Relaxed surfaces of SiS2 (I41/acd)

Miller indices refer to the conventional cell with roughly a = 10.9 Å, c = 18.6 Å. A slab's termination, or an adsorbate's site, needn't be the most stable one. Unless it was free, the lattice is the bulk crystal's, which may come from another functional.

A (101) slab (64 S and 32 Si atoms), relaxed in r2SCAN:
96
Lattice="11.2274 0 0 -5.6137 10.6519 0 0 0 34.5982" pbc="T T F"
S 7.874 6.132 6.829
Si -2.103 4.613 7.485
S 8.349 2.702 7.667
S 5.632 7.941 8.349
S -0.343 5.105 8.456
Si 6.979 6.369 8.827
S 3.309 10.068 9.204
S 5.916 4.62 9.39
Si 7.452 3.144 9.629
S 2.834 6.632 9.949
Si 4.214 8.269 9.939
S 0.961 1.374 10.014
S 6.281 1.472 10.186
S -2.774 7.029 10.222
Si -1.395 5.394 10.355
S 0.334 8.986 10.841
Si 1.895 10.451 10.752
S 8.949 3.578 11.059
Si 1.431 7.268 11.442
S 3.283 3.23 11.658
S 5.286 8.513 11.742
Si 1.829 1.631 11.823
S 0.057 5.675 11.866
S -2.809 10.44 12.436
S 8.39 0.196 12.645
Si 3.716 8.982 13.131
S 5.594 4.952 13.173
S 0.322 2.165 13.291
S 2.313 7.399 13.377
Si 4.175 3.389 13.576
S -3.322 7.068 14.014
S 5.261 1.658 14.17
Si 3.689 0.2 14.315
Si 7.001 5.264 14.743
S 8.403 3.649 14.8
S 4.883 9.168 14.893
S -0.728 9.189 14.954
Si 1.379 2.44 15.097
S 2.789 4.057 15.064
Si -1.903 7.515 15.538
S -0.345 6.051 15.679
S 2.297 0.654 15.856
Si -1.402 4.301 16.265
S 7.921 0.279 16.394
S 5.941 5.536 16.566
S -0.008 2.758 16.699
Si 3.705 9.361 16.675
S 2.802 7.485 17.153
S -2.802 7.902 17.445
S 5.621 1.977 17.899
Si 7.522 6.025 17.923
S 5.286 9.851 18.032
S -2.308 4.456 18.205
Si 7.016 0.434 18.333
S 3.317 4.081 18.742
S 0.345 9.336 18.919
Si 1.903 7.872 19.06
S 2.825 0.678 19.534
Si 4.234 2.295 19.501
S 0.728 6.198 19.644
S 6.344 6.219 19.705
S 8.438 1.086 19.798
Si 4.227 10.123 19.855
Si 1.925 4.535 20.283
S 0.353 3.077 20.428
S 3.322 8.319 20.584
Si 1.439 1.346 21.022
S -2.313 7.988 21.221
S 5.292 2.57 21.307
S 5.633 10.435 21.426
Si 7.512 6.405 21.467
S 8.451 4.539 21.953
S 2.809 4.947 22.162
S -0.057 9.712 22.732
Si 3.785 3.104 22.775
S 2.331 1.505 22.94
S 5.941 6.873 22.856
Si -1.431 8.119 23.156
S 7.892 1.157 23.539
Si -1.895 4.936 23.846
S -0.334 6.401 23.758
Si 1.395 9.993 24.243
S -0.667 3.263 24.412
S 2.774 8.358 24.376
S 4.653 3.361 24.584
S -2.834 8.755 24.649
Si 7.013 7.118 24.659
Si 9.389 1.591 24.969
S 10.925 0.115 25.208
S 7.919 5.319 25.394
Si 4.248 9.018 25.771
S 0.343 10.282 26.142
S 5.595 7.446 26.25
S 8.492 2.033 26.931
Si 7.716 0.122 27.113
S 3.354 9.254 27.769

A (112) slab (64 S and 32 Si atoms), relaxed in r2SCAN:
96
Lattice="12.0406 0 0 0 15.8779 0 0 0 23.6783" pbc="T T F"
S 10.992 2.623 6.712
S 4.972 13.255 6.712
S 4.533 2.008 7.215
S 1.701 4.586 7.236
S 10.479 5.996 7.2
S 4.459 9.882 7.2
S 7.721 11.292 7.236
S 10.554 13.87 7.215
S 7.781 0.54 7.256
Si 6.594 2.234 7.297
Si 0.574 13.644 7.297
S 1.761 15.338 7.256
Si 11.655 4.238 7.711
Si 5.634 11.64 7.711
S 7.401 4.049 7.837
S 4.341 6.431 7.767
S 7.281 7.805 7.797
S 1.261 8.073 7.797
S 10.361 9.447 7.767
S 1.381 11.829 7.837
Si 11.275 7.593 8.334
Si 5.255 8.285 8.334
Si 2.287 6.289 8.352
Si 8.308 9.589 8.352
Si 7.498 0.302 9.398
Si 4.447 1.63 9.373
Si 10.468 14.248 9.373
Si 1.477 15.576 9.398
S 11.482 0.164 9.876
S 11.447 3.863 9.857
S 5.427 12.015 9.857
S 5.461 15.714 9.876
S 2.396 1.541 9.952
Si 7.091 3.619 9.968
Si 1.07 12.258 9.968
S 8.416 14.336 9.952
S 5.023 3.382 10.438
S 11.044 7.366 10.448
S 5.024 8.511 10.448
S 11.043 12.496 10.438
S 8.287 1.924 10.53
S 2.233 5.948 10.479
S 8.253 9.93 10.479
S 2.266 13.954 10.53
S 7.807 5.434 10.749
S 1.787 10.444 10.749
Si 0.15 5.593 10.793
Si 6.17 10.284 10.793
S 11.825 5.434 12.929
Si 7.442 5.593 12.885
Si 1.422 10.284 12.885
S 5.805 10.444 12.929
S 11.346 1.924 13.148
S 5.325 13.954 13.148
S 2.569 3.382 13.24
S 5.359 5.948 13.2
S 8.588 7.366 13.23
S 2.568 8.511 13.23
S 11.38 9.93 13.2
S 8.589 12.496 13.24
S 5.196 1.541 13.726
Si 0.501 3.619 13.71
Si 6.521 12.258 13.71
S 11.216 14.336 13.726
S 8.151 0.164 13.803
S 8.185 3.863 13.821
S 2.165 12.015 13.821
S 2.131 15.714 13.803
Si 0.094 0.302 14.28
Si 3.145 1.63 14.305
Si 9.165 14.248 14.305
Si 6.115 15.576 14.28
Si 5.305 6.289 15.326
Si 8.357 7.593 15.345
Si 2.337 8.285 15.345
Si 11.325 9.589 15.326
S 0.191 4.049 15.842
S 6.211 11.829 15.842
S 3.251 6.431 15.912
S 0.311 7.805 15.881
S 6.331 8.073 15.881
S 9.271 9.447 15.912
Si 7.978 4.238 15.967
Si 1.958 11.64 15.967
S 11.851 0.54 16.422
Si 0.998 2.234 16.382
S 5.891 4.586 16.442
S 11.912 11.292 16.442
Si 7.018 13.644 16.382
S 5.831 15.338 16.422
S 3.058 2.008 16.463
S 9.154 5.996 16.479
S 3.133 9.882 16.479
S 9.079 13.87 16.463
S 8.64 2.623 16.966
S 2.62 13.255 16.966
